Relaxed structures: P42/mnm GeO2(110) on Cmcm YBO3(100)

3 cells of GeO2(110) on 1 of YBO3(100), with [1-10] along [010]; the film is strained by +4.8% and +2.2% in the plane and −0.6% along its normal. The learned potential PET-MAD placed the film on the substrate, for up to three pairs of terminations. DFT then relaxed up to 6 Å on each side of the interface, with the rest of the substrate held and the rest of the film rigid, and the same atoms of each slab alone.

The interface (24 B, 36 Ge, 144 O and 24 Y atoms), relaxed in r2SCAN+rVV10:
228
Lattice="6.5191 0 0 0 8.8158 0 0 0 53.76" pbc="T T F"
O 2.041 0.922 6.667
O 2.041 3.487 6.669
O 4.481 5.329 6.665
O 4.48 7.894 6.665
Y -0.001 0 6.996
Y 0.003 4.41 6.996
B 1.791 2.205 7.232
B 4.728 6.612 7.23
O 0.221 2.204 7.407
O 6.301 6.612 7.407
Y 3.259 0 8.461
Y 3.26 4.408 8.464
O 2.461 2.203 8.61
O 4.06 6.611 8.608
O 5.298 0.928 8.699
B 5.988 2.205 8.704
O 5.303 3.486 8.701
O 1.223 5.336 8.701
B 0.532 6.613 8.705
O 1.217 7.893 8.702
O 0.357 2.203 9.88
O 6.162 6.61 9.88
B 1.883 2.203 10.006
B 4.636 6.611 10.006
Y 0 0 10.626
O 2.224 0.961 10.629
O 2.225 3.446 10.627
Y 0 4.407 10.626
O 4.294 5.369 10.629
O 4.295 7.854 10.628
O 5.487 0.953 12.327
O 5.487 3.455 12.327
O 1.032 5.361 12.327
O 1.032 7.862 12.327
Y 3.26 0 12.384
Y 3.26 4.408 12.384
B 5.127 2.204 12.945
B 1.392 6.612 12.945
O 3.627 2.204 13.081
O 2.892 6.612 13.081
Y 0 0 14.311
O 2.052 0.935 14.311
B 2.76 2.204 14.311
O 5.753 2.204 14.311
O 2.052 3.472 14.311
Y 0 4.408 14.311
O 4.467 5.343 14.311
O 0.766 6.612 14.311
B 3.759 6.612 14.311
O 4.467 7.88 14.311
O 3.627 2.204 15.541
O 2.892 6.612 15.541
B 5.127 2.204 15.677
B 1.392 6.612 15.677
Y 3.26 0 16.238
Y 3.26 4.408 16.238
O 5.487 0.953 16.295
O 5.487 3.455 16.295
O 1.032 5.361 16.295
O 1.032 7.862 16.295
Y 0 0 18.038
O 2.228 0.953 17.981
O 2.228 3.455 17.981
Y 0 4.408 18.038
O 4.291 5.361 17.981
O 4.291 7.862 17.981
B 1.868 2.204 18.599
B 4.651 6.612 18.599
O 0.368 2.204 18.735
O 6.152 6.612 18.735
Y 3.26 0 19.965
O 5.312 0.935 19.965
O 2.494 2.204 19.965
B 6.02 2.204 19.965
O 5.312 3.472 19.965
Y 3.26 4.408 19.965
O 1.207 5.343 19.965
B 0.499 6.612 19.965
O 4.026 6.612 19.965
O 1.207 7.88 19.965
O 0.368 2.204 21.196
O 6.152 6.612 21.196
B 1.868 2.204 21.331
B 4.651 6.612 21.331
Y 0 0 21.892
O 2.228 0.953 21.949
O 2.228 3.455 21.949
Y 0 4.408 21.892
O 4.291 5.361 21.949
O 4.291 7.862 21.949
O 1.035 5.35 23.562
O 1.039 7.869 23.553
O 5.487 0.987 23.69
O 5.484 3.419 23.687
Y 3.182 4.457 23.724
Y 3.181 8.764 23.724
B 4.958 2.203 23.982
B 1.312 6.612 24.205
O 3.632 2.202 24.427
O 2.852 6.61 24.39
O 0.622 6.616 25.472
O 2.008 0.944 25.593
O 2.01 3.463 25.592
B 2.706 2.203 25.704
O 4.388 5.324 25.661
B 3.686 6.611 25.651
O 4.386 7.9 25.662
Y 6.41 0.086 25.762
Y 6.414 4.328 25.75
O 5.825 2.208 26.458
O 2.791 6.611 26.813
B 1.187 6.612 26.864
O 3.445 2.202 26.98
O 0.853 5.34 27.389
O 0.853 7.883 27.394
Y 2.952 4.452 27.548
B 4.939 2.206 27.593
Y 2.954 8.77 27.55
O 4.958 0.935 28.36
O 4.956 3.474 28.363
O 1.821 0.738 29.269
O 1.821 3.668 29.267
O 1.905 6.612 29.342
O 3.905 5.176 30.142
O 3.912 8.055 30.137
Ge 5.072 0.771 30.254
Ge 5.071 3.647 30.254
O 6.286 5.183 30.322
O 6.28 8.047 30.326
Ge 1.836 2.204 30.41
O 3.8 2.208 30.436
O 6.314 2.21 30.395
Ge 1.65 5.165 30.417
Ge 1.647 8.057 30.418
Ge 5.039 6.612 30.529
O 1.775 0.708 31.625
O 1.776 3.701 31.626
O 1.762 6.61 31.679
O 5.031 0.702 32.253
O 5.03 3.701 32.252
O 4.995 6.611 32.321
Ge 5.02 2.202 33.439
Ge 1.762 0.736 33.497
O 0.514 2.209 33.479
O 3.013 2.209 33.482
Ge 1.762 3.682 33.497
O 0.505 5.148 33.515
O 3.017 5.148 33.513
Ge 5.018 5.117 33.522
Ge 1.762 6.618 33.521
O 0.503 8.088 33.509
O 3.017 8.089 33.518
Ge 5.016 8.104 33.522
O 5.02 0.733 34.683
O 5.02 3.672 34.683
O 5.02 6.61 34.683
O 1.762 0.733 35.392
O 1.762 3.672 35.392
O 1.762 6.61 35.392
Ge 5.02 0.732 36.583
Ge 1.76 2.202 36.583
O 3.774 2.197 36.584
O 6.269 2.209 36.582
Ge 5.02 3.67 36.583
Ge 1.76 5.141 36.583
O 3.774 5.135 36.584
O 6.269 5.147 36.582
Ge 5.02 6.609 36.583
Ge 1.76 8.079 36.583
O 3.774 8.074 36.584
O 6.269 8.086 36.582
O 1.761 0.733 37.774
O 1.761 3.672 37.774
O 1.761 6.61 37.774
O 5.021 0.733 38.483
O 5.021 3.672 38.483
O 5.021 6.61 38.483
Ge 1.761 0.732 39.674
O 0.514 2.197 39.675
O 3.009 2.209 39.673
Ge 5.02 2.202 39.674
Ge 1.761 3.67 39.674
O 0.514 5.135 39.675
O 3.009 5.147 39.673
Ge 5.02 5.141 39.674
Ge 1.761 6.609 39.674
O 0.514 8.074 39.675
O 3.009 8.086 39.673
Ge 5.02 8.079 39.674
O 5.02 0.733 40.865
O 5.02 3.672 40.865
O 5.02 6.61 40.865
O 1.762 0.733 41.574
O 1.762 3.672 41.574
O 1.762 6.61 41.574
Ge 1.759 2.202 42.718
Ge 1.759 5.14 42.718
Ge 1.759 8.079 42.718
Ge 5.019 0.731 42.809
O 3.752 2.201 42.761
O 6.289 2.201 42.759
Ge 5.019 3.669 42.809
O 3.752 5.14 42.761
O 6.289 5.14 42.759
Ge 5.019 6.608 42.809
O 3.752 8.078 42.761
O 6.289 8.078 42.759
O 1.759 0.733 43.94
O 1.759 3.671 43.94
O 1.759 6.61 43.94
O 5.021 0.729 44.676
O 5.021 3.667 44.676
O 5.021 6.606 44.676
Ge 1.76 0.729 45.752
Ge 1.76 3.668 45.752
Ge 1.76 6.607 45.752
O 0.576 2.2 46.013
O 2.946 2.2 46.011
Ge 5.019 2.199 46.02
O 0.576 5.138 46.013
O 2.946 5.139 46.011
Ge 5.019 5.138 46.02
O 0.576 8.077 46.013
O 2.946 8.077 46.011
Ge 5.019 8.076 46.02
O 5.019 0.73 47.082
O 5.019 3.669 47.082
O 5.019 6.607 47.082

The strained slab of P42/mnm GeO2(110) alone (36 Ge and 72 O atoms), relaxed in r2SCAN+rVV10:
108
Lattice="6.5191 0 0 0 8.8158 0 0 0 32" pbc="T T F"
O 1.764 0.734 7.057
O 1.764 3.674 7.062
O 1.764 6.614 7.057
Ge 1.763 2.203 8.109
O 3.837 2.207 8.13
O 6.209 2.207 8.126
Ge 1.763 5.145 8.11
O 3.838 5.145 8.132
O 6.208 5.145 8.131
Ge 1.762 8.082 8.11
O 3.837 8.085 8.131
O 6.208 8.085 8.129
Ge 5.024 0.738 8.38
Ge 5.024 3.675 8.38
Ge 5.024 6.615 8.382
O 1.767 0.735 9.462
O 1.766 3.673 9.459
O 1.766 6.612 9.462
O 5.024 0.736 10.191
O 5.025 3.674 10.191
O 5.025 6.612 10.193
Ge 1.762 0.735 11.321
Ge 1.763 3.675 11.32
Ge 1.763 6.613 11.322
O 0.496 2.206 11.367
O 3.031 2.204 11.369
Ge 5.021 2.205 11.41
O 0.496 5.144 11.371
O 3.032 5.144 11.376
Ge 5.022 5.143 11.41
O 0.495 8.081 11.376
O 3.032 8.083 11.378
Ge 5.022 8.083 11.41
O 5.02 0.736 12.555
O 5.02 3.675 12.555
O 5.02 6.613 12.555
O 1.761 0.736 13.264
O 1.761 3.674 13.264
O 1.761 6.613 13.264
Ge 5.019 0.734 14.455
Ge 1.759 2.205 14.455
O 3.773 2.199 14.456
O 6.268 2.212 14.454
Ge 5.019 3.673 14.455
Ge 1.759 5.144 14.455
O 3.773 5.138 14.456
O 6.268 5.15 14.454
Ge 5.019 6.612 14.455
Ge 1.759 8.082 14.455
O 3.773 8.076 14.456
O 6.268 8.089 14.454
O 1.76 0.736 15.646
O 1.76 3.675 15.646
O 1.76 6.613 15.646
O 5.021 0.736 16.355
O 5.021 3.674 16.355
O 5.021 6.613 16.355
Ge 1.76 0.734 17.546
O 0.513 2.199 17.547
O 3.009 2.212 17.545
Ge 5.019 2.205 17.546
Ge 1.76 3.673 17.546
O 0.513 5.138 17.547
Ge 5.019 5.144 17.546
O 3.009 5.15 17.545
Ge 1.76 6.612 17.546
O 0.513 8.076 17.547
O 3.009 8.089 17.545
Ge 5.019 8.082 17.546
O 5.02 0.736 18.736
O 5.02 3.675 18.736
O 5.02 6.613 18.736
O 1.761 0.736 19.446
O 1.761 3.674 19.446
O 1.761 6.613 19.446
Ge 1.758 2.204 20.59
O 3.751 2.204 20.632
O 6.288 2.204 20.63
Ge 1.758 5.143 20.59
O 3.751 5.143 20.632
O 6.288 5.143 20.63
Ge 1.758 8.082 20.59
O 3.751 8.081 20.632
O 6.288 8.081 20.63
Ge 5.018 0.734 20.681
Ge 5.018 3.672 20.681
Ge 5.018 6.611 20.681
O 1.759 0.736 21.812
O 1.759 3.674 21.812
O 1.759 6.613 21.812
O 5.02 0.732 22.547
O 5.02 3.67 22.547
O 5.02 6.609 22.547
Ge 1.759 0.732 23.623
Ge 1.759 3.671 23.623
Ge 1.759 6.609 23.623
O 0.575 2.202 23.885
O 2.945 2.203 23.883
Ge 5.019 2.202 23.892
O 0.575 5.141 23.885
O 2.945 5.142 23.883
Ge 5.019 5.141 23.892
O 0.575 8.08 23.885
O 2.945 8.08 23.883
Ge 5.019 8.079 23.892
O 5.018 0.733 24.953
O 5.018 3.671 24.953
O 5.018 6.61 24.953
